Relaxed surfaces of Ru9Al7 (Pm-3m)

Miller indices refer to the conventional cell with roughly a = 6.0 Å. A slab's termination, or an adsorbate's site, needn't be the most stable one. Unless it was free, the lattice is the bulk crystal's, which may come from another functional.

A (110) slab (42 Al and 54 Ru atoms), relaxed in r2SCAN with the first 48 atoms held:
96
Lattice="8.4628 0 0 0 11.9682 0 0 0 25.0075" pbc="T T F"
Al 2.061 0 6.014
Al 6.402 0 6.014
Ru 4.231 1.451 6.009
Ru 0 1.55 5.986
Al 2.163 2.992 6.009
Al 6.299 2.992 6.009
Ru 0 4.434 5.986
Ru 4.231 4.533 6.009
Al 2.061 5.984 6.014
Al 6.402 5.984 6.014
Ru 4.231 7.435 6.009
Ru 0 7.534 5.986
Al 2.163 8.976 6.009
Al 6.299 8.976 6.009
Ru 0 10.418 5.986
Ru 4.231 10.517 6.009
Al 4.231 2.992 8.049
Al 4.231 8.976 8.049
Ru 0 0 8.055
Al 4.231 0 8.098
Ru 2.127 1.502 8.102
Ru 6.336 1.502 8.102
Al 0 2.992 8.097
Ru 2.127 4.482 8.102
Ru 6.336 4.482 8.102
Ru 0 5.984 8.055
Al 4.231 5.984 8.098
Ru 2.127 7.486 8.102
Ru 6.336 7.486 8.102
Al 0 8.976 8.097
Ru 2.127 10.466 8.102
Ru 6.336 10.466 8.102
Al 2.116 0 10.2
Al 6.347 0 10.2
Ru 0 1.502 10.209
Ru 4.231 1.502 10.191
Al 2.116 2.992 10.2
Al 6.347 2.992 10.2
Ru 0 4.482 10.209
Ru 4.231 4.482 10.191
Al 2.116 5.984 10.2
Al 6.347 5.984 10.2
Ru 0 7.487 10.209
Ru 4.231 7.487 10.191
Al 2.116 8.976 10.2
Al 6.347 8.976 10.2
Ru 0 10.466 10.209
Ru 4.231 10.466 10.191
Al 0 0 12.333
Ru 4.231 0 12.295
Ru 2.099 1.503 12.317
Ru 6.364 1.503 12.317
Al 0 2.992 12.304
Al 4.231 2.992 12.316
Ru 2.099 4.481 12.317
Ru 6.364 4.481 12.317
Al 0 5.984 12.333
Ru 4.231 5.984 12.295
Ru 2.099 7.487 12.317
Ru 6.364 7.487 12.317
Al 0 8.976 12.304
Al 4.231 8.976 12.316
Ru 2.099 10.465 12.317
Ru 6.364 10.465 12.317
Al 2.122 0 14.407
Al 6.341 0 14.407
Ru 4.231 1.497 14.421
Al 2.13 2.992 14.409
Al 6.333 2.992 14.409
Ru 4.231 4.487 14.421
Al 2.122 5.984 14.407
Al 6.341 5.984 14.407
Ru 4.231 7.481 14.421
Al 2.13 8.976 14.409
Al 6.333 8.976 14.409
Ru 4.231 10.471 14.421
Ru 0 1.516 14.461
Ru 0 4.468 14.461
Ru 0 7.5 14.461
Ru 0 10.452 14.461
Ru 0 0 16.498
Al 4.231 0 16.492
Ru 2.112 1.506 16.492
Ru 6.351 1.506 16.492
Al 4.231 2.992 16.545
Ru 2.112 4.478 16.492
Ru 6.351 4.478 16.492
Ru 0 5.984 16.498
Al 4.231 5.984 16.492
Ru 2.112 7.49 16.492
Ru 6.351 7.49 16.492
Al 4.231 8.976 16.545
Ru 2.112 10.462 16.492
Ru 6.351 10.462 16.492
Al 0 2.992 16.62
Al 0 8.976 16.62

A (110) slab with F added as an adsorbate (42 Al, 1 F and 54 Ru atoms), relaxed in r2SCAN with the first 48 atoms held:
97
Lattice="8.4628 0 0 0 11.9682 0 0 0 25.0075" pbc="T T F"
Al 0 2.992 5.892
Al 4.231 2.992 5.947
Al 0 8.976 5.892
Al 4.231 8.976 5.947
Ru 0 0 6.008
Al 4.231 0 6.008
Ru 2.112 1.506 6.012
Ru 6.351 1.506 6.012
Ru 2.112 4.478 6.012
Ru 6.351 4.478 6.012
Ru 0 5.984 6.008
Al 4.231 5.984 6.008
Ru 2.112 7.49 6.012
Ru 6.351 7.49 6.012
Ru 2.112 10.462 6.012
Ru 6.351 10.462 6.012
Ru 0 1.513 8.049
Ru 0 4.471 8.049
Ru 0 7.497 8.049
Ru 0 10.456 8.049
Al 2.122 0 8.098
Al 6.341 0 8.098
Ru 4.231 1.5 8.079
Al 2.127 2.992 8.097
Al 6.336 2.992 8.097
Ru 4.231 4.484 8.079
Al 2.122 5.984 8.098
Al 6.341 5.984 8.098
Ru 4.231 7.484 8.079
Al 2.127 8.976 8.097
Al 6.336 8.976 8.097
Ru 4.231 10.468 8.079
Al 0 0 10.191
Ru 4.231 0 10.191
Ru 2.107 1.502 10.191
Ru 6.356 1.502 10.191
Al 0 2.992 10.191
Al 4.231 2.992 10.191
Ru 2.107 4.482 10.191
Ru 6.356 4.482 10.191
Al 0 5.984 10.191
Ru 4.231 5.984 10.191
Ru 2.107 7.487 10.191
Ru 6.356 7.487 10.191
Al 0 8.976 10.191
Al 4.231 8.976 10.191
Ru 2.107 10.466 10.191
Ru 6.356 10.466 10.191
Al 6.344 0.001 12.3
Ru 0.006 1.487 12.291
Ru 4.234 1.514 12.309
Al 2.109 2.992 12.31
Al 6.364 2.992 12.308
Ru 0.006 4.497 12.291
Ru 4.234 4.47 12.309
Al 2.123 5.99 12.32
Al 6.344 5.983 12.3
Ru 0.005 7.475 12.288
Ru 4.229 7.498 12.312
Al 2.106 8.976 12.325
Al 6.356 8.976 12.308
Ru 0.005 10.477 12.288
Ru 4.229 10.454 12.312
Al 2.123 11.962 12.32
Al 4.229 0.009 14.377
Ru 2.13 1.506 14.407
Ru 6.346 1.504 14.402
Al 0.006 2.992 14.384
Ru 2.13 4.479 14.407
Ru 6.346 4.48 14.401
Al 4.229 5.975 14.377
Ru 6.335 7.476 14.393
Al 8.451 8.976 14.378
Ru 6.335 10.476 14.393
Al 4.238 2.992 14.454
Ru 0.005 5.995 14.468
Ru 2.127 7.502 14.451
Al 4.241 8.976 14.455
Ru 2.127 10.45 14.451
Ru 0.005 11.957 14.468
Al 2.044 0.012 16.489
Al 6.456 0.021 16.49
Ru 4.251 1.433 16.49
Ru 0.022 1.586 16.517
Al 2.209 2.992 16.506
Al 6.293 2.992 16.494
Ru 0.022 4.398 16.517
Ru 4.251 4.551 16.49
Al 2.044 5.972 16.489
Al 6.456 5.962 16.49
Ru 4.272 7.364 16.48
Ru 8.393 7.581 16.497
Al 6.23 8.976 16.473
Ru 8.393 10.371 16.498
Ru 4.272 10.588 16.48
Al 2.338 8.976 16.588
F 1.231 8.976 17.977

A (110) slab with F added as an adsorbate (42 Al, 1 F and 54 Ru atoms, net moment 1.5 μB), relaxed in r2SCAN with the first 48 atoms held:
97
Lattice="8.4628 0 0 0 11.9682 0 0 0 25.0075" pbc="T T F"
Al 0 2.992 5.892
Al 4.231 2.992 5.947
Al 0 8.976 5.892
Al 4.231 8.976 5.947
Ru 0 0 6.008
Al 4.231 0 6.008
Ru 2.112 1.506 6.012
Ru 6.351 1.506 6.012
Ru 2.112 4.478 6.012
Ru 6.351 4.478 6.012
Ru 0 5.984 6.008
Al 4.231 5.984 6.008
Ru 2.112 7.49 6.012
Ru 6.351 7.49 6.012
Ru 2.112 10.462 6.012
Ru 6.351 10.462 6.012
Ru 0 1.513 8.049
Ru 0 4.471 8.049
Ru 0 7.497 8.049
Ru 0 10.456 8.049
Al 2.122 0 8.098
Al 6.341 0 8.098
Ru 4.231 1.5 8.079
Al 2.127 2.992 8.097
Al 6.336 2.992 8.097
Ru 4.231 4.484 8.079
Al 2.122 5.984 8.098
Al 6.341 5.984 8.098
Ru 4.231 7.484 8.079
Al 2.127 8.976 8.097
Al 6.336 8.976 8.097
Ru 4.231 10.468 8.079
Al 0 0 10.191
Ru 4.231 0 10.191
Ru 2.107 1.502 10.191
Ru 6.356 1.502 10.191
Al 0 2.992 10.191
Al 4.231 2.992 10.191
Ru 2.107 4.482 10.191
Ru 6.356 4.482 10.191
Al 0 5.984 10.191
Ru 4.231 5.984 10.191
Ru 2.107 7.487 10.191
Ru 6.356 7.487 10.191
Al 0 8.976 10.191
Al 4.231 8.976 10.191
Ru 2.107 10.466 10.191
Ru 6.356 10.466 10.191
Al 2.121 0 12.296
Al 6.339 0 12.305
Ru 4.232 1.517 12.312
Ru 8.459 1.489 12.289
Al 2.104 2.993 12.306
Al 6.355 3.001 12.326
Ru 4.236 4.473 12.312
Ru 8.457 4.497 12.288
Al 2.119 5.984 12.301
Al 6.338 5.984 12.325
Ru 4.236 7.495 12.312
Ru 8.457 7.472 12.288
Al 2.104 8.976 12.306
Al 6.355 8.967 12.326
Ru 4.232 10.451 12.312
Ru 8.459 10.479 12.289
Al 4.232 0 14.38
Ru 2.13 1.494 14.395
Ru 6.333 1.499 14.41
Al 8.457 2.992 14.379
Ru 2.13 4.475 14.393
Al 4.22 5.984 14.392
Ru 2.13 7.493 14.393
Al 8.457 8.977 14.379
Ru 2.13 10.474 14.395
Ru 6.333 10.47 14.41
Ru 8.46 0 14.45
Al 4.23 2.998 14.46
Ru 6.328 4.498 14.458
Ru 0.009 5.984 14.452
Ru 6.328 7.47 14.458
Al 4.23 8.971 14.46
Al 2.045 0 16.484
Al 6.441 0 16.509
Ru 4.246 1.416 16.496
Ru 0.01 1.57 16.508
Al 2.205 2.967 16.484
Al 6.283 2.985 16.498
Ru 0.039 4.373 16.508
Ru 4.161 4.553 16.493
Al 2.006 5.984 16.471
Ru 4.161 7.415 16.493
Ru 0.039 7.595 16.508
Al 2.205 9.002 16.484
Al 6.283 8.983 16.498
Ru 0.01 10.398 16.508
Ru 4.246 10.553 16.496
Al 6.557 5.984 16.589
F 5.47 5.984 17.981
